Relaxed structures from a DFT study of interstitial H near the interface of Al2O3 on Al0.25Ga0.75N(0001)

They can include metastable forms and reference structures, such as a clean host or a free molecule. Learned potentials proposed many of the starting structures, and made any amorphous part.

A periodic cell (Al71Ga56H5N75O79, net moment 1 μB), relaxed in r2SCAN:
286
Lattice="11.4785 0 0 -0.4415 11.47 0 -0.3357 -0.4538 23.5157" pbc="T T T"
N 3.497 0.907 -0.001
N 5.578 3.195 0.033
N 8.721 2.41 0.146
N 2.53 4.016 0.121
N 10.946 4.812 0.108
N 7.843 5.509 0.067
N 0.802 10.107 0.058
N 0.355 1.711 0.17
N 4.709 6.304 0.207
N 6.924 8.602 0.187
N 3.955 9.335 0.245
N 6.535 0.174 0.309
N 1.731 7.098 0.288
N 10.046 7.858 0.334
N 9.104 10.93 0.317
Al 5.18 1.474 0.717
Ga 2.182 2.193 0.713
Ga 10.471 3.025 0.742
Ga 7.349 3.733 0.684
Ga 2.582 10.643 0.729
Ga 4.322 4.478 0.768
Ga 1.215 5.267 0.804
Ga 9.57 6.013 0.811
Ga 6.538 6.775 0.785
Al 3.484 7.586 0.849
Ga 10.945 11.371 0.766
Al 8.281 0.732 0.875
Ga 0.355 8.373 0.866
Ga 8.669 9.103 0.903
Al 5.668 9.847 0.858
N 11.367 -0.049 2.698
N 5.185 1.414 2.659
N 2.153 2.183 2.69
N 10.506 2.993 2.695
N 7.398 3.74 2.683
N 4.314 4.505 2.728
N 6.518 6.811 2.741
N 3.388 7.573 2.74
N 5.662 9.903 2.746
N 2.587 10.702 2.675
N 8.239 0.695 2.755
N 1.23 5.317 2.755
N 9.608 6.029 2.764
N 0.399 8.351 2.825
N 8.727 9.102 2.823
Al 6.504 0.196 3.336
Al 3.462 0.961 3.323
Ga 0.359 1.73 3.343
Ga 5.641 3.21 3.317
Ga 2.545 3.989 3.339
Ga 3.865 9.38 3.338
Ga 0.824 10.205 3.296
Ga 8.732 2.487 3.35
Ga 10.942 4.761 3.383
Ga 7.826 5.513 3.357
Ga 4.746 6.298 3.36
Al 1.675 7.053 3.389
Ga 10.068 7.817 3.398
Ga 6.952 8.591 3.41
Ga 9.167 10.906 3.381
N 6.528 0.18 5.24
N 3.483 0.967 5.24
N 0.939 10.613 5.171
N 0.302 1.813 5.302
N 8.777 2.476 5.315
N 5.654 3.236 5.277
N 2.561 3.956 5.291
N 10.91 4.716 5.348
N 7.774 5.527 5.312
N 4.785 6.328 5.319
N 1.68 6.932 5.283
N 9.957 7.761 5.344
N 3.825 9.395 5.296
N 9.187 10.838 5.342
N 6.986 8.567 5.364
H 0.711 9.638 5.539
Ga 8.287 0.676 5.924
Ga 5.217 1.464 5.907
Ga 2.112 2.188 5.935
Ga 7.407 3.727 5.925
Ga 4.321 4.514 5.893
Ga 9.547 5.976 5.939
Al 6.52 6.809 5.915
Ga 3.405 7.583 5.928
Al 8.739 9.079 5.944
Ga 5.632 9.867 5.914
Al 2.641 10.733 5.916
Ga 11.354 0.039 5.956
Al 10.485 2.986 5.956
Ga 1.23 5.18 5.965
Ga 0.261 8.021 6.061
N 4.267 4.485 7.838
N 6.53 6.798 7.806
N 8.751 9.081 7.841
N 2.563 10.596 7.811
N -0.059 -0.064 7.91
N 8.287 0.691 7.887
N 5.164 1.437 7.861
N 2.059 2.209 7.922
N 10.493 2.892 7.87
N 7.435 3.683 7.881
N 1.249 5.19 7.945
N 9.6 5.983 7.884
N 3.421 7.61 7.883
N 5.577 9.866 7.865
N 0.323 8.225 7.992
Ga 4.755 6.289 8.422
Ga 6.954 8.61 8.449
Ga 6.502 0.181 8.507
Ga 3.395 0.91 8.516
Al 0.332 1.676 8.549
Al 8.746 2.433 8.474
Ga 5.625 3.226 8.451
Al 2.576 3.945 8.491
Ga 10.901 4.702 8.529
Ga 7.824 5.504 8.488
Al 3.848 9.366 8.474
Ga 0.799 10.057 8.512
Ga 9.194 10.868 8.505
Ga 1.693 7.003 8.56
Ga 10.017 7.757 8.563
N 4.766 6.267 10.343
N 8.775 2.449 10.36
N 5.601 3.259 10.388
N 2.655 3.96 10.403
N 7.805 5.52 10.436
N 6.93 8.687 10.384
N 3.85 9.402 10.373
N 6.459 0.193 10.469
N 3.367 0.874 10.486
N 0.302 1.667 10.499
N 10.873 4.68 10.501
N 1.701 7.002 10.525
N 10.04 7.738 10.498
N 0.847 10.026 10.491
N 9.213 10.868 10.452
Ga 7.403 3.697 10.929
Ga 1.235 5.174 10.915
Ga 5.122 1.501 11.037
Al 4.383 4.551 10.997
Ga 6.5 6.853 10.973
Ga 3.499 7.587 10.993
Ga 8.735 9.099 11.024
Al 5.589 9.898 10.997
Ga 8.277 0.667 11.075
Ga 2.084 2.21 11.075
Al 10.456 2.911 11.059
Al 2.546 10.584 11.115
Ga -0.06 -0.202 11.184
Ga 9.531 5.987 11.203
Ga 0.334 8.239 11.151
H 8.303 0.658 12.609
O 1.169 4.971 12.742
O 6.601 7.335 12.739
O 5.336 9.899 12.738
O 7.339 3.354 12.762
O 4.747 4.76 12.757
O 3.882 7.473 12.793
O 9.06 8.959 12.845
O 4.734 2.018 12.856
O 10.408 2.962 12.885
O 2.589 10.777 12.912
O 1.869 2.405 12.996
O 8.998 6.093 13.03
O -0.243 10.716 12.991
O 0.232 7.866 13.058
Al 5.693 3.382 13.634
Al 8.158 7.636 13.574
Al 0.517 3.545 13.681
Al 5.325 8.286 13.709
Al 8.763 2.846 13.763
Al 3.993 6.025 13.814
Al 0.838 6.364 13.794
Al 4.167 10.729 13.839
Al 3.32 2.163 13.994
Al 10.575 9.184 13.959
Al 1.14 11.153 14.188
O 8.688 1.274 14.63
O -0.363 5.347 14.61
O 2.408 6.169 14.662
O 5.546 0.397 14.823
O 4.143 3.54 14.846
Al 9.336 5.697 14.816
O 6.965 8.556 14.768
O 5.105 6.764 14.933
O 4.244 9.301 14.874
O 3.099 0.686 15.003
O 9.603 7.597 14.998
O 0.439 0.802 15.06
O 6.685 2.91 15.096
O 9.03 3.944 15.071
O 0.752 9.649 15.126
O 9.479 10.19 15.13
Al 10.168 0.443 15.266
Al 7.045 1.083 15.444
O 0.871 3.351 15.412
O 7.527 5.848 15.537
Al 8.004 9.543 15.855
Al 6.512 7.229 16.024
Al 7.497 4.134 16.193
Al -0.108 4.742 16.34
Al 4.511 0.757 16.362
Al 2.358 6.356 16.43
O 7.267 11.011 16.42
Al 0.557 1.927 16.559
Al 4.35 3.868 16.589
Al 4.032 9.033 16.565
O 2.517 8.105 16.743
O 10.312 1.283 16.787
O 9.751 5.693 16.828
Al 0.994 9.12 16.779
O 0.742 6.146 16.888
Al 9.653 7.476 16.917
O 6.149 1.342 17.046
O 7.99 8.169 16.992
O 3.815 2.273 17.136
O 5.93 4.426 17.233
O 5.313 7.951 17.23
O 3.269 5.12 17.295
O 10.811 8.784 17.305
O 3.952 10.665 17.303
O -0.207 3.413 17.557
O 8.487 3.706 17.679
Al 7.162 0.295 17.942
O 1.511 1.326 17.996
Al 9.612 2.39 17.957
O 1.573 9.815 18.366
Al 9.078 5.253 18.564
O 8.486 1.115 18.657
Al 3.273 2.245 18.82
O 9.728 7.126 18.871
Al 5.068 7.585 18.951
Al 10.275 9.211 18.98
Al 1.519 -0.078 19.103
Al 5.89 4.554 19.055
O 5.9 10.708 19.092
O 2.104 3.599 19.211
Al 2.924 5.228 19.245
O 8.679 10.025 19.207
Al 4.084 10.576 19.219
O -0.634 10.926 19.184
Al 0.278 3.368 19.34
O 4.647 5.923 19.306
O 3.744 8.735 19.268
O 1.687 6.569 19.361
O 3.402 0.535 19.474
O 10.558 2.066 19.487
O 4.79 3.199 19.529
O 10.642 4.849 19.504
Al 1.947 8.373 19.527
Al 9.845 0.395 19.565
O 7.526 5.135 19.576
Al -0.179 6.582 19.697
Al 7.106 9.6 19.717
O 6.502 8.005 19.804
O 0.122 8.437 19.956
O 1.583 -0.337 21.018
O 6.705 1.996 21.215
O 0.543 3.531 21.221
O 3.038 5.049 21.175
O 3.984 10.537 21.189
O 9.285 0.531 21.289
O 2.049 8.593 21.347
O 3.399 2.218 21.421
Al 5.221 2.861 21.418
O 5.789 4.686 21.422
Al 3.183 0.389 21.54
O 8.926 3.773 21.469
Al 7.586 5.055 21.515
O 10.821 6.298 21.461
O 7.222 9.68 21.489
O 8.022 6.849 21.608
O 4.824 7.561 21.592
O 10.014 9.203 21.616
Al 0.472 9.524 21.625
Al 10.587 4.474 21.707
Al 8.325 2.043 21.764
Al 2.234 3.567 21.755
Al 6.624 7.994 21.756
Al 4.464 5.819 21.855
Al 3.673 8.926 21.898
Al 9.631 7.467 22.021
Al 8.733 10.397 22.017
H 0.018 1.254 22.664
H 6.23 -0.303 22.799
H 1.354 6.673 22.782

A periodic cell (Al71Ga56H5N75O79, net moment 1 μB), relaxed in r2SCAN:
286
Lattice="11.4785 0 0 -0.4415 11.47 0 -0.3357 -0.4538 23.5157" pbc="T T T"
N 5.582 3.176 0.003
N 0.795 10.081 0.033
N 8.713 2.394 0.129
N 2.528 4.001 0.105
N 10.939 4.801 0.083
N 7.84 5.493 0.059
N 0.349 1.679 0.171
N 4.714 6.293 0.183
N 6.921 8.59 0.178
N 3.954 9.321 0.237
N 6.542 0.155 0.291
N 1.737 7.087 0.255
N 10.038 7.844 0.32
N 9.108 10.916 0.312
Al 5.187 1.455 0.686
Ga 2.179 2.175 0.687
Ga 10.464 3.013 0.711
Ga 7.348 3.717 0.675
Ga 4.332 4.465 0.731
Ga 2.561 10.606 0.721
Ga 1.208 5.263 0.765
Ga 9.567 6 0.8
Ga 6.537 6.762 0.773
Al 3.487 7.569 0.832
Ga 0.353 8.349 0.842
Ga 10.952 11.326 0.771
Al 8.283 0.716 0.867
Ga 8.664 9.09 0.895
Al 5.665 9.833 0.85
N 5.194 1.393 2.621
N 8.243 0.679 2.748
N 2.153 2.162 2.671
N 10.497 2.981 2.66
N 7.395 3.724 2.676
N 4.335 4.491 2.683
N 1.221 5.317 2.713
N 6.521 6.796 2.73
N 3.396 7.55 2.722
N 5.657 9.89 2.738
N 2.545 10.64 2.672
N 10.942 11.349 2.708
N 9.607 6.011 2.756
N 0.39 8.304 2.784
N 8.721 9.087 2.812
Al 3.473 0.898 3.235
Ga 2.554 4.01 3.247
Al 6.505 0.181 3.329
Ga 0.326 1.685 3.264
Ga 8.732 2.474 3.344
Ga 5.636 3.188 3.302
Ga 4.752 6.277 3.345
Ga 3.865 9.356 3.337
Ga 10.947 4.743 3.363
Ga 7.829 5.498 3.352
Al 1.677 7.042 3.365
Ga 10.066 7.803 3.376
Ga 6.948 8.576 3.401
Ga 0.807 10.113 3.379
Ga 9.164 10.887 3.386
N 3.475 0.826 5.118
N 6.527 0.175 5.234
N 0.263 1.704 5.206
N 2.558 4.028 5.184
N 8.782 2.475 5.309
N 5.638 3.206 5.268
N 10.932 4.694 5.332
N 7.812 5.538 5.309
N 4.797 6.304 5.307
N 1.659 7.03 5.268
N 10.035 7.831 5.33
N 3.837 9.373 5.293
N 0.828 10.13 5.333
N 9.177 10.832 5.344
N 6.988 8.556 5.353
Ga 2.129 2.167 5.565
Ga 8.288 0.676 5.918
Ga 5.168 1.42 5.887
Al 10.514 2.944 5.937
Ga 7.409 3.726 5.911
Ga 4.307 4.494 5.88
Ga 1.231 5.237 5.938
Ga 9.61 6.015 5.916
Al 6.53 6.799 5.905
Ga 3.427 7.57 5.909
Ga 0.348 8.327 5.931
Al 8.735 9.08 5.925
Ga 5.631 9.864 5.907
Al 2.557 10.634 5.907
Ga -0.081 -0.069 5.953
H 2.002 2.2 7.346
N 4.25 4.485 7.835
N 6.533 6.801 7.795
N 8.752 9.089 7.824
N 2.567 10.62 7.825
N -0.059 -0.039 7.928
N 8.282 0.702 7.884
N 5.139 1.439 7.852
N 10.504 2.886 7.866
N 7.429 3.693 7.871
N 1.26 5.213 7.93
N 9.624 6 7.864
N 3.429 7.619 7.867
N 0.347 8.32 7.885
N 5.58 9.872 7.86
N 2.029 2.235 8.418
Ga 5.617 3.229 8.446
Ga 4.759 6.296 8.414
Ga 6.959 8.614 8.438
Ga 6.499 0.19 8.5
Al 8.741 2.446 8.465
Ga 10.913 4.706 8.514
Ga 7.841 5.517 8.468
Ga 1.674 7.053 8.507
Ga 10.058 7.786 8.506
Al 3.852 9.374 8.471
Ga 0.805 10.101 8.544
Ga 9.188 10.873 8.498
Ga 3.427 0.882 8.611
Al 2.586 4.026 8.599
Al 0.252 1.662 8.682
N 4.772 6.28 10.336
N 8.772 2.466 10.355
N 5.599 3.269 10.389
N 7.812 5.534 10.42
N 6.933 8.697 10.374
N 3.849 9.41 10.372
N 9.21 10.874 10.447
N 6.462 0.204 10.466
N 2.669 4.025 10.491
N 10.876 4.689 10.492
N 1.686 7.035 10.486
N 10.059 7.755 10.456
N 0.845 10.051 10.517
N 3.39 0.868 10.569
N 0.258 1.663 10.604
Ga 7.402 3.714 10.925
Ga 1.224 5.218 10.934
Al 4.401 4.576 11.027
Ga 6.505 6.867 10.96
Ga 3.493 7.592 10.979
Ga 8.741 9.101 11.002
Al 5.59 9.906 10.992
Ga 8.28 0.677 11.068
Ga 5.14 1.513 11.071
Ga 2.081 2.231 11.081
Al 10.435 2.936 11.097
Ga -0.079 -0.197 11.228
Ga 9.537 6.008 11.181
Ga 0.333 8.26 11.152
Al 2.55 10.581 11.153
H 8.312 0.68 12.602
O 6.596 7.344 12.728
O 5.329 9.902 12.734
O 7.342 3.373 12.763
O 4.773 4.782 12.776
O 1.14 4.998 12.755
O 3.866 7.471 12.786
O 9.064 8.96 12.826
O 4.747 2.04 12.88
O 10.393 2.996 12.912
O 2.579 10.755 12.947
O 1.874 2.432 13.014
O 9.001 6.108 13.017
O -0.253 10.714 13.018
O 0.228 7.878 13.058
Al 5.701 3.404 13.647
Al 8.152 7.647 13.56
Al 0.517 3.557 13.688
Al 5.319 8.285 13.702
Al 8.752 2.86 13.779
Al 3.984 6.032 13.823
Al 0.826 6.384 13.81
Al 4.168 10.725 13.848
Al 3.323 2.18 14.006
Al 10.566 9.186 13.962
Al 1.141 11.153 14.207
O 8.686 1.28 14.632
O -0.373 5.375 14.632
O 2.4 6.177 14.675
O 5.546 0.396 14.826
Al 9.327 5.708 14.808
O 6.964 8.561 14.76
O 4.144 3.562 14.857
O 5.103 6.775 14.928
O 4.245 9.296 14.877
O 3.098 0.702 15.013
O 9.595 7.607 14.996
O 0.438 0.807 15.069
O 6.694 2.916 15.1
O 9.03 3.957 15.084
O 0.749 9.649 15.14
O 9.471 10.194 15.129
Al 10.166 0.447 15.266
Al 7.043 1.085 15.447
O 0.857 3.364 15.421
O 7.521 5.852 15.531
Al 7.997 9.547 15.852
Al 6.508 7.236 16.018
Al 7.498 4.143 16.202
Al -0.126 4.748 16.349
Al 4.507 0.759 16.363
Al 2.346 6.353 16.443
O 7.262 11.014 16.42
Al 0.549 1.933 16.562
Al 4.349 3.873 16.6
Al 4.027 9.028 16.567
O 10.305 1.284 16.788
O 9.736 5.702 16.841
O 2.51 8.101 16.751
Al 0.988 9.118 16.788
O 0.733 6.141 16.913
Al 9.642 7.482 16.918
O 6.144 1.346 17.046
O 7.981 8.173 16.99
O 3.81 2.275 17.136
O 5.929 4.431 17.24
O 5.309 7.946 17.228
O 3.267 5.122 17.305
O 10.804 8.782 17.309
O 3.949 10.663 17.299
O -0.219 3.413 17.561
O 8.482 3.706 17.685
Al 7.155 0.297 17.942
O 1.504 1.329 18
Al 9.604 2.389 17.96
O 1.573 9.815 18.367
Al 9.072 5.255 18.569
O 8.48 1.114 18.658
Al 3.266 2.239 18.818
O 9.724 7.133 18.881
Al 5.068 7.581 18.949
Al 10.266 9.201 18.987
Al 1.513 -0.081 19.102
Al 5.887 4.551 19.064
O 5.895 10.706 19.089
O 2.099 3.594 19.212
Al 2.921 5.222 19.246
O 8.672 10.025 19.198
Al 4.081 10.573 19.213
O -0.638 10.918 19.183
Al 0.274 3.359 19.338
O 4.644 5.921 19.315
O 3.745 8.732 19.26
O 1.689 6.566 19.364
O 3.397 0.529 19.468
O 10.553 2.059 19.487
O 4.781 3.194 19.524
O 10.636 4.845 19.509
Al 1.951 8.369 19.521
Al 9.841 0.387 19.559
O 7.523 5.138 19.575
Al -0.177 6.58 19.692
Al 7.101 9.6 19.713
O 6.505 8.002 19.796
O 0.127 8.434 19.952
O 1.578 -0.344 21.012
O 6.702 1.98 21.189
O 0.537 3.521 21.214
O 3.035 5.039 21.169
O 3.984 10.531 21.182
O 9.283 0.521 21.282
O 2.053 8.588 21.339
O 3.394 2.202 21.414
Al 5.221 2.845 21.407
O 5.789 4.673 21.405
Al 3.179 0.375 21.534
O 8.918 3.761 21.455
Al 7.583 5.045 21.511
O 10.821 6.296 21.455
O 7.218 9.675 21.485
O 8.016 6.839 21.602
O 4.824 7.558 21.58
O 10.005 9.192 21.596
Al 0.469 9.511 21.608
Al 8.318 2.03 21.747
Al 2.231 3.554 21.739
Al 10.579 4.468 21.683
Al 6.623 7.988 21.748
Al 4.466 5.813 21.831
Al 3.675 8.92 21.891
Al 9.624 7.458 22.008
Al 8.732 10.389 22.012
H 0.008 1.202 22.664
H 6.246 -0.332 22.782
H 1.369 6.67 22.75
N 3.158 0.426 23.512

A periodic cell (Al71Ga56H5N75O79, charge -1), relaxed in r2SCAN:
286
Lattice="11.4785 0 0 -0.4415 11.47 0 -0.3357 -0.4538 23.5157" pbc="T T T"
N 3.493 0.893 0.008
N 5.577 3.184 0.029
N 0.806 10.093 0.048
N 8.725 2.406 0.139
N 2.531 4.003 0.127
N 10.956 4.793 0.11
N 7.841 5.499 0.054
N 0.359 1.687 0.186
N 4.714 6.294 0.207
N 6.922 8.596 0.174
N 6.531 0.166 0.302
N 1.742 7.08 0.27
N 10.043 7.843 0.312
N 3.955 9.328 0.251
N 9.113 10.927 0.316
Al 5.174 1.463 0.727
Ga 2.179 2.181 0.734
Ga 7.35 3.725 0.689
Ga 10.478 3.004 0.756
Ga 4.323 4.469 0.777
Ga 1.221 5.259 0.817
Ga 9.571 5.995 0.801
Ga 6.543 6.771 0.79
Ga 0.359 8.352 0.843
Ga 2.573 10.627 0.754
Ga 10.959 11.343 0.798
Al 8.277 0.727 0.865
Al 3.487 7.576 0.855
Ga 8.669 9.093 0.891
Al 5.671 9.837 0.866
N 8.223 0.702 2.731
N 5.168 1.402 2.665
N 2.148 2.171 2.704
N 10.516 2.961 2.704
N 7.391 3.732 2.681
N 4.312 4.498 2.732
N 9.607 5.993 2.739
N 6.526 6.81 2.741
N 3.394 7.565 2.739
N 5.673 9.895 2.748
N 2.571 10.676 2.699
N 10.95 11.37 2.727
N 1.237 5.31 2.764
N 0.395 8.306 2.771
N 8.732 9.092 2.794
Al 6.5 0.191 3.34
Al 3.443 0.936 3.337
Ga 5.636 3.199 3.325
Ga 0.359 1.68 3.38
Ga 8.73 2.479 3.353
Ga 2.543 3.979 3.356
Ga 10.948 4.739 3.385
Ga 7.83 5.506 3.361
Ga 4.754 6.295 3.365
Al 1.673 7.057 3.399
Ga 10.068 7.79 3.358
Ga 6.978 8.592 3.438
Ga 3.879 9.37 3.356
Ga 0.823 10.118 3.374
Ga 9.15 10.906 3.364
N 6.504 0.192 5.239
N 3.414 0.911 5.253
N 0.305 1.681 5.331
N 8.776 2.497 5.312
N 5.641 3.222 5.282
N 2.54 3.978 5.306
N 10.935 4.679 5.343
N 7.799 5.538 5.313
N 4.801 6.328 5.32
N 1.648 7.057 5.292
N 10.022 7.746 5.269
N 3.874 9.389 5.304
N 0.912 10.143 5.278
N 9.104 10.907 5.273
N 7.047 8.578 5.382
Ga 8.268 0.701 5.91
Ga 5.171 1.438 5.905
Ga 2.079 2.18 5.944
Al 10.512 2.932 5.949
Ga 7.41 3.74 5.92
Ga 4.317 4.517 5.891
Ga 9.605 5.997 5.907
Al 6.549 6.83 5.915
Ga 3.415 7.591 5.918
Ga 5.673 9.864 5.918
Al 2.58 10.638 5.912
Ga 1.219 5.274 5.95
Ga 0.265 8.407 5.971
Al 8.89 9.131 5.981
Ga 10.919 11.259 5.995
H 10.495 9.603 6.588
N 4.275 4.497 7.837
N 6.534 6.804 7.807
N 2.568 10.608 7.824
N 8.289 0.709 7.884
N 5.164 1.448 7.86
N 2.067 2.232 7.931
N 10.501 2.912 7.868
N 7.443 3.701 7.879
N 1.259 5.219 7.936
N 9.622 6.016 7.862
N 3.444 7.622 7.879
N 0.381 8.286 7.941
N 8.709 9.087 7.895
N 5.581 9.88 7.873
N -0.045 -0.014 7.979
Ga 5.633 3.238 8.44
Ga 4.765 6.299 8.414
Ga 6.51 0.193 8.499
Ga 3.396 0.919 8.507
Al 8.755 2.448 8.464
Al 2.579 3.968 8.478
Ga 10.91 4.726 8.502
Ga 7.847 5.529 8.467
Ga 1.698 7.04 8.521
Ga 10.063 7.803 8.512
Ga 6.944 8.614 8.459
Al 3.854 9.381 8.471
Ga 0.801 10.094 8.539
Ga 9.205 10.882 8.509
Al 0.339 1.708 8.556
N 4.772 6.279 10.341
N 8.781 2.47 10.355
N 5.609 3.273 10.383
N 2.66 3.98 10.397
N 7.817 5.539 10.424
N 6.927 8.694 10.402
N 3.855 9.417 10.377
N 6.464 0.206 10.47
N 3.373 0.89 10.488
N 0.31 1.697 10.514
N 10.88 4.701 10.484
N 1.705 7.022 10.508
N 10.063 7.76 10.47
N 0.854 10.048 10.518
N 9.212 10.89 10.468
Ga 7.411 3.718 10.917
Ga 1.24 5.197 10.894
Ga 5.129 1.515 11.026
Al 10.462 2.937 11.05
Al 4.387 4.565 10.987
Ga 6.505 6.863 10.968
Ga 3.501 7.599 10.979
Ga 8.744 9.108 11
Al 5.594 9.91 10.995
Ga 8.28 0.688 11.071
Ga 2.093 2.231 11.066
Ga 0.346 8.257 11.141
Al 2.554 10.601 11.117
Ga -0.057 -0.177 11.183
Ga 9.545 6.012 11.174
H 8.292 0.717 12.607
O 1.165 4.984 12.73
O 6.6 7.324 12.744
O 5.344 9.903 12.739
O 7.345 3.378 12.758
O 4.743 4.765 12.753
O 3.88 7.48 12.788
O 9.066 8.963 12.832
O 4.747 2.024 12.857
O 10.413 2.977 12.881
O 2.598 10.791 12.919
O 1.883 2.42 12.997
O 9.01 6.106 13.016
O -0.244 10.733 13
O 0.236 7.88 13.058
Al 5.7 3.393 13.625
Al 8.161 7.643 13.558
Al 0.528 3.551 13.668
Al 5.327 8.286 13.7
Al 8.769 2.852 13.75
Al 3.991 6.031 13.806
Al 0.838 6.374 13.782
Al 4.177 10.73 13.836
Al 10.576 9.196 13.941
Al 3.333 2.169 13.99
Al 1.147 11.162 14.187
O 8.696 1.284 14.634
O -0.36 5.366 14.611
O 2.406 6.173 14.658
O 5.551 0.397 14.824
O 4.15 3.546 14.847
Al 9.338 5.704 14.799
O 6.967 8.559 14.762
O 5.102 6.767 14.93
O 4.247 9.302 14.873
O 3.103 0.701 15.009
O 9.597 7.602 14.996
O 0.445 0.811 15.059
O 6.689 2.913 15.091
O 9.034 3.951 15.061
O 0.763 9.662 15.13
O 9.483 10.194 15.125
Al 10.175 0.447 15.259
Al 7.049 1.088 15.44
O 0.867 3.359 15.405
O 7.527 5.848 15.533
Al 8.008 9.543 15.847
Al 6.512 7.232 16.015
Al 7.503 4.136 16.187
Al -0.111 4.744 16.334
Al 4.514 0.759 16.359
Al 2.357 6.353 16.427
O 7.271 11.01 16.414
Al 0.561 1.93 16.554
Al 4.357 3.87 16.588
Al 4.033 9.031 16.563
O 2.517 8.103 16.74
O 10.318 1.276 16.786
O 9.75 5.695 16.827
Al 0.996 9.124 16.778
O 0.746 6.137 16.899
Al 9.651 7.478 16.91
O 6.154 1.343 17.044
O 7.99 8.172 16.989
O 3.821 2.275 17.137
O 5.936 4.423 17.235
O 5.315 7.95 17.225
O 3.276 5.121 17.29
O 10.814 8.781 17.302
O 3.956 10.665 17.3
O -0.205 3.408 17.548
O 8.493 3.702 17.67
Al 7.166 0.293 17.937
O 1.514 1.323 17.991
Al 9.617 2.386 17.951
O 1.576 9.814 18.365
Al 9.082 5.25 18.559
O 8.49 1.113 18.652
Al 3.279 2.242 18.82
O 9.729 7.13 18.869
Al 5.069 7.582 18.946
Al 10.276 9.203 18.981
Al 1.523 -0.08 19.102
Al 5.893 4.549 19.06
O 5.903 10.709 19.091
O 2.107 3.597 19.199
Al 2.929 5.223 19.245
O 8.68 10.024 19.194
Al 4.086 10.575 19.219
O -0.63 10.921 19.183
Al 0.281 3.368 19.334
O 4.65 5.92 19.3
O 3.747 8.735 19.258
O 1.696 6.565 19.363
O 3.405 0.532 19.468
O 10.563 2.063 19.482
O 4.79 3.194 19.53
O 10.65 4.848 19.484
Al 1.952 8.37 19.525
Al 9.849 0.392 19.56
O 7.531 5.129 19.572
Al -0.174 6.575 19.688
Al 7.11 9.6 19.716
O 6.501 8.007 19.799
O 0.129 8.43 19.949
O 1.585 -0.34 21.014
O 6.713 2.001 21.208
O 0.549 3.531 21.213
O 3.044 5.037 21.175
O 3.984 10.532 21.189
O 9.288 0.527 21.282
O 2.054 8.592 21.342
O 3.398 2.208 21.421
Al 5.224 2.855 21.427
O 5.79 4.682 21.411
O 8.936 3.77 21.462
Al 7.589 5.049 21.517
O 10.821 6.286 21.45
O 7.232 9.676 21.485
Al 3.181 0.381 21.554
O 8.019 6.844 21.594
O 4.82 7.556 21.586
O 10.016 9.197 21.6
Al 0.476 9.52 21.626
Al 10.595 4.464 21.72
Al 8.332 2.042 21.764
Al 2.236 3.558 21.766
Al 6.624 7.991 21.753
Al 4.465 5.813 21.86
Al 3.674 8.922 21.908
Al 9.629 7.458 22.006
Al 8.743 10.395 22.02
H 0.022 1.218 22.68
H 6.213 -0.313 22.792
H 1.377 6.64 22.765
